Computed properties of FeCu4S5 (I-4)

FeCu4S5 was modelled from MnCu4S5 (I-4; itself a constructed crystal) by replacing Mn by Fe.

r2SCAN: meta-GGA DFT (VASP), gave the structure
HSE06: hybrid DFT (VASP), at the r2SCAN geometry
PBEsol: plane-wave DFT (GPAW), relaxed for itself
MACE-MPA-0: machine-learned potential, relaxed for itself

Computing times, on virtual CPUs of a shared Intel Xeon server
Method | k-points | One run
r2SCAN (VASP) | 7×7×7 | not given
r2SCAN (GPAW) | 7×7×7 | 11 min on 8 CPUs
PBEsol (GPAW) | 7×7×7 | 2.7 min on 8 CPUs
HSE06 (VASP) | 6×6×6 | not given
MACE-MPA-0 | n/a | under 1 s on 1 CPU
PBEsol+DMFT (w2dynamics) | 8×8×8 | not given
One run is the wall time to compute the 10-atom cell from scratch, at fixed geometry with those k-points, plus any analysis of its bands, orbitals and charges, which differs between methods. HSE06 (VASP) takes its exact exchange from every second k-point along each axis. DMFT's k-points and times are for primitive cells, which can have fewer atoms, and one run covers its bands and all the iterations of its loop.

r2SCAN tends to overstate a metal's moments. The formation energy's elemental references include the S8 molecule. HSE06 tends to make a metal's bands too wide and its moments too large, so a GGA is often nearer to measurement. The density of states is a broadened average over interpolated bands, and can be 20% or more from the value at the Fermi level itself. The spins were started parallel, and another order may lie lower.

The crystal is tetragonal, I-4 (No. 82), with a = 8.209 Å, c = 5.203 Å. Its sites are S 2d (1/2, 0, 1/4), 8g (0.301, 0.402, 0.254); Fe 2a (0, 0, 0); Cu 8g (0.400, 0.200, 0.004).

Property | r2SCAN | HSE06 | PBEsol | MACE-MPA-0
Formation energy (eV/atom) | −0.385 | n/a | −0.298 | −0.266
Spin moment per atom (μB) | 0.22 | 0.20 | 0.19 | n/a
Volume per atom (Å³) | 17.53 | n/a | 16.89 | 17.87
Bulk modulus (GPa) | n/a | n/a | n/a | 74
Density of states at E_F (states/eV per atom) | 0.68 | 0.27 | 0.57 | n/a

It has no band gap in r2SCAN, and the states at the Fermi level are mainly Cu d and S p. It has none in HSE06 either. Dynamical mean-field theory (PBEsol+DMFT in w2dynamics; U = 9.4 eV and J = 0.98 eV on Cu d; U = 6.6 eV and J = 0.82 eV on Fe d; a static U of 3 eV on S p) describes the paramagnet at 600 K. Such results depend on U and J, and some true Mott insulators stay metals. The paramagnet is a bad metal, in which d electrons of Fe scatter too strongly to form quasiparticles, so it has no mass enhancement. It has unscreened d moments of up to 2.1 μB.

At 0 K, MACE-MPA-0 finds no imaginary vibration in a supercell of 80 atoms.